Relaxed structures from a DFT study of these cases:
- a 2-atom Rh cluster on α-cristobalite SiO2(101) with 4.9 F per nm²
- a single Rh adatom on α-cristobalite SiO2(101) with 4.9 F per nm²
- a 3-atom Rh cluster on α-cristobalite SiO2(101) with 4.9 F per nm²
- a 4-atom Rh cluster on α-cristobalite SiO2(101) with 4.9 F per nm²
- a 5-atom Rh cluster on α-cristobalite SiO2(101) with 4.9 F per nm²
- a 6-atom Rh cluster on α-cristobalite SiO2(101) with 4.9 F per nm²

They can include metastable forms and reference structures, such as a clean host or a free molecule. Learned potentials proposed many of the starting structures, and made any amorphous part.

A slab (F8H8O56Rh5Si32, net moment 1 μB), relaxed in PBEsol with the first 40 atoms held:
109
Lattice="12.8567 0 0 -2.0524 12.6918 0 0 0 26.7" pbc="T T F"
H 7.08 2.814 2
H 3.353 5.987 2
H -0.375 9.16 2
H 8.755 12.333 2
H 1.73 0.184 2.474
H 10.859 3.357 2.474
H 7.132 6.53 2.474
H 3.405 9.703 2.474
O 5.86 1.102 3.332
O 2.133 4.275 3.332
O 11.262 7.448 3.332
O 7.535 10.621 3.332
Si 6.589 2.542 3.355
Si 2.862 5.715 3.355
Si -0.866 8.888 3.355
Si 8.264 12.061 3.355
Si 2.254 0.294 3.843
O 9.267 0.518 3.774
Si 11.383 3.467 3.843
O 5.539 3.691 3.774
Si 7.656 6.64 3.843
O 1.812 6.864 3.774
Si 3.929 9.813 3.843
O 10.941 10.037 3.774
O 0 2.816 3.898
O 9.129 5.989 3.898
O 5.402 9.162 3.898
O 1.675 12.335 3.898
Si 5.232 0.017 4.345
O 2.383 1.84 4.29
Si 1.505 3.19 4.345
O 11.512 5.013 4.29
Si 10.634 6.363 4.345
O 7.785 8.186 4.29
Si 6.907 9.536 4.345
O 4.058 11.359 4.29
O 7.806 2.578 4.414
O 4.078 5.75 4.414
O 0.351 8.923 4.414
O 9.48 12.096 4.414
Si 9.106 1.717 4.86
O 10.415 2.675 4.884
Si 5.376 4.89 4.861
O 6.69 5.838 4.881
Si 1.652 8.065 4.865
O 2.953 9.031 4.88
Si 10.783 11.238 4.852
O -0.768 12.198 4.883
O 1.552 3.832 5.835
O 10.642 6.992 5.846
O 6.963 10.175 5.834
O 5.253 0.632 5.855
O 5.181 4.246 6.341
O 10.604 10.64 6.347
O 8.917 1.137 6.365
O 1.428 7.533 6.381
O 0.27 2.084 7.303
Si 0.989 3.529 7.314
Si 6.425 9.916 7.347
Si 4.77 0.391 7.378
O 9.397 5.32 7.438
Si 10.136 6.758 7.366
O 5.612 8.541 7.39
O 1.994 11.633 7.458
O 3.694 6.893 7.564
O -0.094 4.662 7.726
O 5.41 11.137 7.726
O 3.726 1.562 7.809
Si 5.81 4.532 7.812
Si 2.257 7.559 7.798
O 9.111 7.911 7.83
Si -1.613 10.799 7.83
O 11.017 0.62 7.922
Si 9.549 1.307 7.854
O 7.258 3.791 7.925
O -0.135 10.121 7.888
O 5.985 6.062 8.184
Si 12.533 0.983 8.328
O 9.697 2.865 8.27
O 2.279 9.138 8.346
O -1.449 12.358 8.25
O 5.998 0.492 8.427
O 2.191 3.596 8.398
Si 8.759 4.178 8.383
O 11.424 6.826 8.365
O 7.685 10.042 8.377
Si 1.352 10.483 8.386
Si 5.079 7.426 8.524
Si 3.519 2.794 8.828
Si -0.185 5.895 8.759
O 1.217 6.734 8.817
Si 5.243 12.299 8.825
O 8.592 0.561 8.925
O 4.808 3.794 8.911
Si 8.938 9.149 8.864
O 10.282 10.056 8.882
F 6.441 7.904 9.633
F 12.597 1.563 9.799
F 8.768 4.673 9.886
F 1.342 10.972 9.892
Rh 3.657 8.379 10.065
F -0.382 5.362 10.239
F 3.335 2.291 10.319
F 4.994 11.664 10.254
F 8.809 8.663 10.358
Rh 2.351 6.489 10.742
Rh 4.295 5.043 10.842
Rh 5.297 7.202 11.339
Rh 3.609 6.348 12.749

A slab (F8H8O56Rh5Si32, net moment 1 μB), relaxed in rev-vdW-DF2 with the first 40 atoms held:
109
Lattice="12.8567 0 0 -2.0524 12.6918 0 0 0 26.7" pbc="T T F"
H 7.08 2.814 2
H 3.353 5.987 2
H -0.375 9.16 2
H 8.755 12.333 2
H 1.73 0.184 2.474
H 10.859 3.357 2.474
H 7.132 6.53 2.474
H 3.405 9.703 2.474
O 5.86 1.102 3.332
O 2.133 4.275 3.332
O 11.262 7.448 3.332
O 7.535 10.621 3.332
Si 6.589 2.542 3.355
Si 2.862 5.715 3.355
Si -0.866 8.888 3.355
Si 8.264 12.061 3.355
Si 2.254 0.294 3.843
O 9.267 0.518 3.774
Si 11.383 3.467 3.843
O 5.539 3.691 3.774
Si 7.656 6.64 3.843
O 1.812 6.864 3.774
Si 3.929 9.813 3.843
O 10.941 10.037 3.774
O 0 2.816 3.898
O 9.129 5.989 3.898
O 5.402 9.162 3.898
O 1.675 12.335 3.898
Si 5.232 0.017 4.345
O 2.383 1.84 4.29
Si 1.505 3.19 4.345
O 11.512 5.013 4.29
Si 10.634 6.363 4.345
O 7.785 8.186 4.29
Si 6.907 9.536 4.345
O 4.058 11.359 4.29
O 7.806 2.578 4.414
O 4.078 5.75 4.414
O 0.351 8.923 4.414
O 9.48 12.096 4.414
Si 9.105 1.714 4.867
O 10.416 2.675 4.893
Si 5.373 4.886 4.869
O 6.691 5.836 4.89
Si 1.65 8.062 4.866
O 2.954 9.029 4.891
Si 10.781 11.235 4.859
O -0.766 12.197 4.892
O 1.554 3.845 5.834
O 10.642 7.004 5.847
O 6.967 10.189 5.832
O 5.261 0.644 5.853
O 5.165 4.225 6.343
O 10.597 10.622 6.35
O 8.909 1.12 6.369
O 1.411 7.503 6.374
O 0.266 2.078 7.281
Si 0.983 3.53 7.311
Si 6.423 9.909 7.342
Si 4.757 0.374 7.368
O 9.401 5.307 7.421
Si 10.129 6.757 7.366
O 5.635 8.513 7.362
O 2.002 11.6 7.414
O 3.688 6.881 7.604
O -0.105 4.661 7.731
O 5.38 11.11 7.731
O 3.686 1.524 7.798
Si 5.802 4.488 7.819
Si 2.24 7.537 7.786
O 9.093 7.904 7.84
Si -1.606 10.78 7.831
O 11.022 0.593 7.917
Si 9.551 1.283 7.859
O 7.262 3.757 7.908
O -0.13 10.09 7.881
O 5.974 6.017 8.204
O -1.429 12.347 8.235
Si 12.544 0.97 8.312
O 9.706 2.846 8.273
O 2.291 9.11 8.338
O 5.977 0.476 8.434
O 2.185 3.589 8.403
Si 8.763 4.162 8.369
O 11.417 6.829 8.373
O 7.677 10.047 8.385
Si 1.367 10.457 8.364
Si 5.111 7.416 8.523
Si 3.501 2.757 8.829
Si -0.191 5.894 8.772
O 1.221 6.724 8.834
Si 5.224 12.279 8.831
O 8.584 0.533 8.926
O 4.808 3.734 8.915
Si 8.93 9.147 8.877
O 10.283 10.05 8.888
F 6.482 7.872 9.614
F -0.246 1.564 9.784
F 8.761 4.675 9.873
F 1.365 10.978 9.866
Rh 3.752 8.377 10.136
F 3.302 2.234 10.317
F -0.396 5.35 10.251
F 4.975 11.635 10.263
F 8.813 8.666 10.38
Rh 2.394 6.498 10.814
Rh 4.351 5.031 10.943
Rh 5.383 7.197 11.444
Rh 3.652 6.371 12.85

A slab (F8H8O56Rh6Si32, net moment 4 μB), relaxed in r2SCAN+rVV10 with the first 40 atoms held:
110
Lattice="12.8567 0 0 -2.0524 12.6918 0 0 0 26.7" pbc="T T F"
H 7.08 2.814 2
H 3.353 5.987 2
H -0.375 9.16 2
H 8.755 12.333 2
H 1.73 0.184 2.474
H 10.859 3.357 2.474
H 7.132 6.53 2.474
H 3.405 9.703 2.474
O 5.86 1.102 3.332
O 2.133 4.275 3.332
O 11.262 7.448 3.332
O 7.535 10.621 3.332
Si 6.589 2.542 3.355
Si 2.862 5.715 3.355
Si -0.866 8.888 3.355
Si 8.264 12.061 3.355
Si 2.254 0.294 3.843
O 9.267 0.518 3.774
Si 11.383 3.467 3.843
O 5.539 3.691 3.774
Si 7.656 6.64 3.843
O 1.812 6.864 3.774
Si 3.929 9.813 3.843
O 10.941 10.037 3.774
O 0 2.816 3.898
O 9.129 5.989 3.898
O 5.402 9.162 3.898
O 1.675 12.335 3.898
Si 5.232 0.017 4.345
O 2.383 1.84 4.29
Si 1.505 3.19 4.345
O 11.512 5.013 4.29
Si 10.634 6.363 4.345
O 7.785 8.186 4.29
Si 6.907 9.536 4.345
O 4.058 11.359 4.29
O 7.806 2.578 4.414
O 4.078 5.75 4.414
O 0.351 8.923 4.414
O 9.48 12.096 4.414
Si 9.104 1.714 4.846
Si 1.65 8.068 4.84
Si 10.777 11.236 4.837
O 10.413 2.661 4.857
Si 5.38 4.887 4.851
O 6.672 5.855 4.861
O 2.953 9.023 4.866
O -0.776 12.193 4.866
O 5.26 0.671 5.825
O 1.484 3.812 5.847
O 10.686 7.034 5.816
O 6.937 10.182 5.83
O 8.943 1.044 6.31
O 5.214 4.256 6.325
O 1.456 7.494 6.335
O 10.58 10.603 6.308
Si 4.673 0.516 7.315
Si 10.075 6.871 7.304
Si 6.379 10.038 7.333
Si 0.968 3.695 7.37
O 9.248 5.511 7.356
O 5.546 8.662 7.425
O 1.811 11.814 7.376
O 0.162 2.309 7.553
O 9.124 8.135 7.643
O 3.685 1.737 7.675
O 5.409 11.288 7.678
Si 9.542 1.448 7.763
O 9.69 3.039 7.81
Si 5.841 4.53 7.803
O -0.024 4.91 7.758
Si 2.068 7.759 7.808
Si -1.661 10.866 7.774
O 3.509 7.063 7.945
O -0.206 10.184 7.917
O 10.972 0.701 8.004
O 7.286 3.864 7.981
O 5.926 6.129 8.017
O -1.476 12.454 8.002
O 2.25 9.334 8.121
Si 12.505 1.024 8.349
Si 5.037 7.42 8.31
Si 1.295 10.613 8.309
O 5.878 0.547 8.393
O 2.214 3.769 8.391
O 11.288 6.925 8.39
O 7.582 10.089 8.407
Si 8.734 4.465 8.523
O 8.483 0.798 8.848
Si 3.523 2.912 8.775
Si -0.237 6.133 8.789
Si 8.912 9.256 8.776
Si 5.177 12.455 8.756
O 4.81 3.863 8.864
O 1.04 7.103 8.861
O 10.185 10.247 8.865
F 8.062 5.62 9.587
Rh 10.31 3.511 9.816
F 5.138 7.818 9.83
F 1.349 11.084 9.81
F -0.111 1.227 9.919
F 3.295 2.265 10.189
F 8.731 8.612 10.194
F 5.038 11.852 10.203
F -0.385 5.585 10.274
Rh 8.845 1.814 10.936
Rh 8.536 4.311 11.445
Rh 11.265 1.787 11.679
Rh 10.997 4.273 12.022
Rh 9.497 2.693 13.113

A slab (F8H8O56Rh6Si32, net moment 8 μB), relaxed in r2SCAN+rVV10 with the first 40 atoms held:
110
Lattice="12.8567 0 0 -2.0524 12.6918 0 0 0 26.7" pbc="T T F"
H 7.08 2.814 2
H 3.353 5.987 2
H -0.375 9.16 2
H 8.755 12.333 2
H 1.73 0.184 2.474
H 10.859 3.357 2.474
H 7.132 6.53 2.474
H 3.405 9.703 2.474
O 5.86 1.102 3.332
O 2.133 4.275 3.332
O 11.262 7.448 3.332
O 7.535 10.621 3.332
Si 6.589 2.542 3.355
Si 2.862 5.715 3.355
Si -0.866 8.888 3.355
Si 8.264 12.061 3.355
Si 2.254 0.294 3.843
O 9.267 0.518 3.774
Si 11.383 3.467 3.843
O 5.539 3.691 3.774
Si 7.656 6.64 3.843
O 1.812 6.864 3.774
Si 3.929 9.813 3.843
O 10.941 10.037 3.774
O 0 2.816 3.898
O 9.129 5.989 3.898
O 5.402 9.162 3.898
O 1.675 12.335 3.898
Si 5.232 0.017 4.345
O 2.383 1.84 4.29
Si 1.505 3.19 4.345
O 11.512 5.013 4.29
Si 10.634 6.363 4.345
O 7.785 8.186 4.29
Si 6.907 9.536 4.345
O 4.058 11.359 4.29
O 7.806 2.578 4.414
O 4.078 5.75 4.414
O 0.351 8.923 4.414
O 9.48 12.096 4.414
Si 9.104 1.719 4.846
Si 5.374 4.893 4.842
Si 1.648 8.063 4.847
Si 10.779 11.238 4.846
O 10.409 2.672 4.868
O 6.68 5.845 4.868
O 2.952 9.022 4.865
O -0.773 12.193 4.867
O 5.255 0.654 5.835
O 1.558 3.827 5.821
O 10.665 6.982 5.836
O 6.938 10.159 5.838
O 8.908 1.125 6.335
O 5.154 4.301 6.329
O 1.451 7.468 6.327
O 10.583 10.657 6.338
Si 4.739 0.36 7.333
Si 1.007 3.606 7.318
O 5.66 8.443 7.341
Si 6.398 9.879 7.331
O 1.958 11.615 7.338
O 0.297 2.149 7.367
O 9.422 5.316 7.419
Si 10.176 6.748 7.36
O -0.005 4.77 7.697
O 9.107 7.911 7.729
O 5.343 11.029 7.745
Si 9.532 1.28 7.819
O 3.679 1.491 7.797
O 7.3 3.803 7.78
Si 5.828 4.449 7.791
Si 2.054 7.603 7.819
Si -1.65 10.818 7.822
O 11.018 0.649 7.869
O 3.535 6.946 7.877
O -0.181 10.154 7.884
O 5.943 5.993 8.243
O 2.225 9.163 8.231
O -1.495 12.375 8.234
Si 12.521 1.017 8.309
O 9.648 2.821 8.268
O 2.274 3.639 8.334
Si 8.776 4.171 8.334
Si 5.036 7.32 8.311
Si 1.332 10.492 8.309
O 5.969 0.423 8.377
O 11.397 6.849 8.395
O 7.614 9.94 8.391
O 8.579 0.469 8.837
Si 3.546 2.771 8.758
O 4.888 3.64 8.832
O 1.055 6.854 8.821
Si 8.933 9.103 8.795
Si 5.207 12.245 8.795
O 10.219 10.07 8.851
Si -0.374 5.749 8.976
F 11.277 4.687 9.599
F 12.532 1.544 9.801
F 8.604 4.653 9.823
F 5.055 7.869 9.788
F 1.364 11.053 9.783
F 8.728 8.52 10.239
F 4.98 11.679 10.241
F 3.265 2.27 10.253
Rh 1.052 5.961 10.729
Rh 1.827 3.698 11.58
Rh -0.628 4.243 11.587
Rh -0.079 6.287 12.944
Rh 2.345 5.655 13.06
Rh 0.597 4.003 13.765

A slab (F8H8O56Rh6Si32, net moment 6 μB), relaxed in r2SCAN+rVV10 with the first 40 atoms held:
110
Lattice="12.8567 0 0 -2.0524 12.6918 0 0 0 26.7" pbc="T T F"
H 7.08 2.814 2
H 3.353 5.987 2
H -0.375 9.16 2
H 8.755 12.333 2
H 1.73 0.184 2.474
H 10.859 3.357 2.474
H 7.132 6.53 2.474
H 3.405 9.703 2.474
O 5.86 1.102 3.332
O 2.133 4.275 3.332
O 11.262 7.448 3.332
O 7.535 10.621 3.332
Si 6.589 2.542 3.355
Si 2.862 5.715 3.355
Si -0.866 8.888 3.355
Si 8.264 12.061 3.355
Si 2.254 0.294 3.843
O 9.267 0.518 3.774
Si 11.383 3.467 3.843
O 5.539 3.691 3.774
Si 7.656 6.64 3.843
O 1.812 6.864 3.774
Si 3.929 9.813 3.843
O 10.941 10.037 3.774
O 0 2.816 3.898
O 9.129 5.989 3.898
O 5.402 9.162 3.898
O 1.675 12.335 3.898
Si 5.232 0.017 4.345
O 2.383 1.84 4.29
Si 1.505 3.19 4.345
O 11.512 5.013 4.29
Si 10.634 6.363 4.345
O 7.785 8.186 4.29
Si 6.907 9.536 4.345
O 4.058 11.359 4.29
O 7.806 2.578 4.414
O 4.078 5.75 4.414
O 0.351 8.923 4.414
O 9.48 12.096 4.414
Si 9.104 1.721 4.843
Si 1.644 8.065 4.847
Si 10.778 11.238 4.845
O 10.415 2.662 4.861
Si 5.377 4.887 4.852
O 6.674 5.851 4.866
O 2.953 9.016 4.866
O -0.774 12.193 4.865
O 5.265 0.659 5.827
O 1.531 3.82 5.835
O 10.7 7.028 5.811
O 6.944 10.167 5.833
O 8.899 1.112 6.325
O 5.195 4.269 6.337
O 1.416 7.496 6.342
O 10.575 10.663 6.337
Si 4.686 0.383 7.3
Si 1.003 3.598 7.34
O 9.561 5.273 7.35
Si 10.162 6.755 7.309
O 5.614 8.49 7.325
Si 6.39 9.903 7.321
O 1.873 11.655 7.288
O 0.253 2.17 7.406
O 3.648 1.547 7.715
O 9.119 7.943 7.666
O 5.366 11.09 7.718
Si 9.528 1.362 7.792
Si 5.865 4.46 7.805
O -0.015 4.773 7.755
Si 2.036 7.67 7.824
Si -1.688 10.83 7.83
O 10.977 0.641 7.898
O 7.358 3.901 7.861
O 3.497 7.008 7.867
O -0.221 10.162 7.918
O 9.708 2.91 8.138
O 5.838 6.013 8.211
O 2.192 9.225 8.231
O -1.528 12.387 8.237
Si 12.477 1.021 8.337
Si 5.001 7.363 8.297
Si 1.288 10.549 8.303
O 5.89 0.408 8.376
O 2.262 3.655 8.364
O 11.388 6.892 8.365
O 7.587 9.925 8.399
Si 8.793 4.399 8.536
O 8.517 0.575 8.825
Si 3.531 2.759 8.765
O 4.906 3.617 8.847
Si -0.22 5.986 8.8
Si 8.914 9.088 8.777
Si 5.167 12.291 8.765
O 1.095 6.907 8.885
O 10.179 10.082 8.851
F 8.235 5.866 9.257
F 12.491 1.541 9.826
F 5.039 7.912 9.773
F 1.357 11.141 9.76
F 3.331 2.197 10.221
F -0.483 5.379 10.23
F 8.725 8.482 10.211
F 5.009 11.723 10.225
Rh 9.832 3.409 10.331
Rh 8.19 1.677 10.832
Rh 6.197 3.181 10.875
Rh 7.891 4.864 11.223
Rh 9.792 4.038 12.647
Rh 7.738 2.851 12.873

A slab (F8H8O56Rh6Si32, net moment 8 μB), relaxed in r2SCAN+rVV10 with the first 40 atoms held:
110
Lattice="12.8567 0 0 -2.0524 12.6918 0 0 0 26.7" pbc="T T F"
H 7.08 2.814 2
H 3.353 5.987 2
H -0.375 9.16 2
H 8.755 12.333 2
H 1.73 0.184 2.474
H 10.859 3.357 2.474
H 7.132 6.53 2.474
H 3.405 9.703 2.474
O 5.86 1.102 3.332
O 2.133 4.275 3.332
O 11.262 7.448 3.332
O 7.535 10.621 3.332
Si 6.589 2.542 3.355
Si 2.862 5.715 3.355
Si -0.866 8.888 3.355
Si 8.264 12.061 3.355
Si 2.254 0.294 3.843
O 9.267 0.518 3.774
Si 11.383 3.467 3.843
O 5.539 3.691 3.774
Si 7.656 6.64 3.843
O 1.812 6.864 3.774
Si 3.929 9.813 3.843
O 10.941 10.037 3.774
O 0 2.816 3.898
O 9.129 5.989 3.898
O 5.402 9.162 3.898
O 1.675 12.335 3.898
Si 5.232 0.017 4.345
O 2.383 1.84 4.29
Si 1.505 3.19 4.345
O 11.512 5.013 4.29
Si 10.634 6.363 4.345
O 7.785 8.186 4.29
Si 6.907 9.536 4.345
O 4.058 11.359 4.29
O 7.806 2.578 4.414
O 4.078 5.75 4.414
O 0.351 8.923 4.414
O 9.48 12.096 4.414
Si 9.103 1.719 4.845
Si 5.376 4.892 4.837
Si 1.651 8.064 4.849
Si 10.779 11.239 4.849
O 10.406 2.677 4.867
O 6.679 5.851 4.865
O 2.956 9.017 4.869
O -0.774 12.193 4.866
O 5.244 0.661 5.832
O 1.508 3.84 5.819
O 10.669 7.016 5.821
O 6.938 10.133 5.848
O 8.916 1.113 6.327
O 5.164 4.285 6.304
O 10.598 10.648 6.342
O 1.484 7.47 6.352
Si 10.265 6.651 7.335
O 2.168 11.497 7.32
Si 4.828 0.315 7.361
O 0.509 2.014 7.409
Si 1.173 3.482 7.355
O 9.687 5.15 7.357
O 5.875 8.28 7.377
Si 6.507 9.769 7.359
O 7.437 3.8 7.586
O 11.133 0.623 7.693
Si 5.899 4.284 7.738
Si 9.625 1.188 7.778
O 3.647 6.954 7.835
Si 2.16 7.58 7.815
O -0.079 10.146 7.766
Si -1.579 10.741 7.808
O 0.068 4.538 7.905
O 9.155 7.685 7.874
O 5.413 10.827 7.879
O 3.73 1.295 7.968
O 2.53 3.624 8.211
Si 8.873 4.079 8.24
O 6.153 0.356 8.291
Si 12.59 0.939 8.317
O 9.707 2.711 8.312
O 5.968 5.809 8.305
O 11.575 6.779 8.272
Si 5.166 7.189 8.323
O 2.237 9.092 8.34
O 7.787 9.861 8.338
Si 1.408 10.474 8.29
O -1.494 12.255 8.345
O 5.122 3.251 8.669
O 8.753 0.286 8.789
Si -0.107 5.838 8.825
Si 9.04 8.982 8.829
O 10.389 9.849 8.816
Si 5.321 12.149 8.804
O 1.284 6.678 8.858
Si 3.503 2.536 9.051
F 8.713 4.656 9.698
F 1.355 11.062 9.748
F 12.38 1.498 9.773
F 2.244 1.712 9.832
F 5.191 7.76 9.808
Rh 2.798 5.217 10.136
F -0.467 5.432 10.299
F 8.783 8.51 10.303
F 5.058 11.707 10.288
Rh 4.683 3.454 10.774
Rh 2.281 3.263 11.623
Rh 4.52 5.962 11.687
Rh 2.186 5.617 12.626
Rh 4.076 4.008 13.164

A slab (F8H8O56Rh6Si32, net moment 6 μB), relaxed in r2SCAN+rVV10 with the first 40 atoms held:
110
Lattice="12.8567 0 0 -2.0524 12.6918 0 0 0 26.7" pbc="T T F"
H 7.08 2.814 2
H 3.353 5.987 2
H -0.375 9.16 2
H 8.755 12.333 2
H 1.73 0.184 2.474
H 10.859 3.357 2.474
H 7.132 6.53 2.474
H 3.405 9.703 2.474
O 5.86 1.102 3.332
O 2.133 4.275 3.332
O 11.262 7.448 3.332
O 7.535 10.621 3.332
Si 6.589 2.542 3.355
Si 2.862 5.715 3.355
Si -0.866 8.888 3.355
Si 8.264 12.061 3.355
Si 2.254 0.294 3.843
O 9.267 0.518 3.774
Si 11.383 3.467 3.843
O 5.539 3.691 3.774
Si 7.656 6.64 3.843
O 1.812 6.864 3.774
Si 3.929 9.813 3.843
O 10.941 10.037 3.774
O 0 2.816 3.898
O 9.129 5.989 3.898
O 5.402 9.162 3.898
O 1.675 12.335 3.898
Si 5.232 0.017 4.345
O 2.383 1.84 4.29
Si 1.505 3.19 4.345
O 11.512 5.013 4.29
Si 10.634 6.363 4.345
O 7.785 8.186 4.29
Si 6.907 9.536 4.345
O 4.058 11.359 4.29
O 7.806 2.578 4.414
O 4.078 5.75 4.414
O 0.351 8.923 4.414
O 9.48 12.096 4.414
Si 9.103 1.713 4.845
Si 5.38 4.887 4.85
Si 1.65 8.069 4.839
Si 10.777 11.236 4.836
O 10.412 2.66 4.855
O 6.672 5.855 4.86
O 2.953 9.023 4.864
O -0.777 12.193 4.865
O 5.261 0.67 5.824
O 1.482 3.811 5.847
O 10.69 7.034 5.816
O 6.936 10.18 5.83
O 8.94 1.036 6.305
O 5.211 4.259 6.325
O 1.458 7.495 6.334
O 10.579 10.605 6.306
Si 4.668 0.504 7.31
O 9.238 5.508 7.335
Si 10.072 6.865 7.3
Si 6.372 10.025 7.33
Si 0.965 3.688 7.37
O 5.543 8.647 7.408
O 1.804 11.802 7.356
O 0.157 2.302 7.542
O 9.121 8.128 7.64
O 3.678 1.721 7.674
O 5.399 11.269 7.682
Si 9.532 1.439 7.761
O 9.684 3.033 7.788
Si 5.832 4.524 7.806
O -0.022 4.903 7.769
Si 2.059 7.758 7.811
Si -1.668 10.864 7.775
O -0.214 10.181 7.922
O 10.965 0.696 8.003
O 7.28 3.865 7.982
O 5.91 6.12 8.037
O 3.499 7.062 7.957
O -1.483 12.45 8.009
O 2.242 9.332 8.129
Si 12.498 1.022 8.346
Si 5.028 7.419 8.311
Si 1.289 10.613 8.304
O 5.868 0.528 8.394
O 2.21 3.753 8.392
O 11.275 6.908 8.396
O 7.571 10.071 8.41
Si 8.729 4.47 8.51
O 8.474 0.788 8.844
Si 3.518 2.895 8.774
Si -0.245 6.124 8.797
Si 8.907 9.247 8.774
Si 5.172 12.443 8.755
O 4.806 3.843 8.861
O 1.025 7.104 8.857
O 10.175 10.242 8.861
F 8.069 5.622 9.577
Rh 10.296 3.478 9.776
F 5.139 7.84 9.824
F 1.348 11.104 9.798
F -0.119 1.237 9.913
F 3.291 2.249 10.189
F 8.733 8.601 10.193
F 5.039 11.853 10.208
F -0.371 5.606 10.296
Rh 8.887 1.812 11.012
Rh 8.549 4.312 11.438
Rh 11.3 1.828 11.706
Rh 11.024 4.314 11.951
Rh 9.581 2.779 13.172

A slab (F8H8O56Rh6Si32, net moment 6 μB), relaxed in PBEsol with the first 40 atoms held:
110
Lattice="12.8567 0 0 -2.0524 12.6918 0 0 0 26.7" pbc="T T F"
H 7.08 2.814 2
H 3.353 5.987 2
H -0.375 9.16 2
H 8.755 12.333 2
H 1.73 0.184 2.474
H 10.859 3.357 2.474
H 7.132 6.53 2.474
H 3.405 9.703 2.474
O 5.86 1.102 3.332
O 2.133 4.275 3.332
O 11.262 7.448 3.332
O 7.535 10.621 3.332
Si 6.589 2.542 3.355
Si 2.862 5.715 3.355
Si -0.866 8.888 3.355
Si 8.264 12.061 3.355
Si 2.254 0.294 3.843
O 9.267 0.518 3.774
Si 11.383 3.467 3.843
O 5.539 3.691 3.774
Si 7.656 6.64 3.843
O 1.812 6.864 3.774
Si 3.929 9.813 3.843
O 10.941 10.037 3.774
O 0 2.816 3.898
O 9.129 5.989 3.898
O 5.402 9.162 3.898
O 1.675 12.335 3.898
Si 5.232 0.017 4.345
O 2.383 1.84 4.29
Si 1.505 3.19 4.345
O 11.512 5.013 4.29
Si 10.634 6.363 4.345
O 7.785 8.186 4.29
Si 6.907 9.536 4.345
O 4.058 11.359 4.29
O 7.806 2.578 4.414
O 4.078 5.75 4.414
O 0.351 8.923 4.414
O 9.48 12.096 4.414
Si 9.105 1.718 4.857
O 10.412 2.679 4.884
Si 5.38 4.892 4.851
O 6.686 5.853 4.881
Si 1.653 8.062 4.863
O 2.961 9.018 4.886
Si 10.782 11.237 4.861
O -0.768 12.194 4.883
O 5.229 0.65 5.848
O 1.511 3.839 5.828
O 10.666 7.012 5.832
O 6.946 10.142 5.853
O 8.91 1.117 6.349
O 5.174 4.295 6.333
O 1.483 7.473 6.378
O 10.596 10.65 6.363
Si 4.838 0.329 7.398
O 0.504 2.014 7.433
Si 1.171 3.485 7.37
O 9.718 5.16 7.431
Si 10.288 6.667 7.365
O 5.896 8.295 7.405
Si 6.523 9.789 7.376
O 2.182 11.504 7.402
O 7.452 3.814 7.624
O 11.136 0.609 7.708
Si 9.63 1.193 7.805
Si 5.914 4.322 7.774
O 3.67 6.969 7.839
Si 2.174 7.578 7.844
O -0.071 10.144 7.786
Si -1.572 10.75 7.834
O 0.05 4.544 7.904
O 9.17 7.701 7.907
O 5.416 10.845 7.894
O 3.747 1.325 8.016
O 2.524 3.636 8.238
O 6.18 0.399 8.312
Si 8.886 4.086 8.304
O 6.005 5.845 8.35
O 11.621 6.828 8.28
Si 12.586 0.941 8.354
O 9.727 2.714 8.355
Si 5.178 7.217 8.368
O 2.237 9.085 8.403
O 7.808 9.899 8.357
Si 1.405 10.473 8.358
O -1.472 12.265 8.382
O 5.126 3.31 8.741
O 8.773 0.292 8.84
Si -0.097 5.838 8.846
Si 5.33 12.162 8.836
O 1.329 6.644 8.907
Si 9.049 9.002 8.866
O 10.408 9.866 8.869
Si 3.488 2.563 9.101
F 12.366 1.492 9.819
F 8.718 4.636 9.779
F 1.322 11.033 9.833
F 2.256 1.722 9.916
F 5.193 7.812 9.853
Rh 2.706 5.269 10.329
F -0.492 5.433 10.319
F 8.774 8.534 10.347
F 5.048 11.713 10.323
Rh 4.605 3.654 10.762
Rh 2.333 3.253 11.74
Rh 4.476 6.164 11.816
Rh 2.274 5.59 12.758
Rh 4.19 4.107 13.146
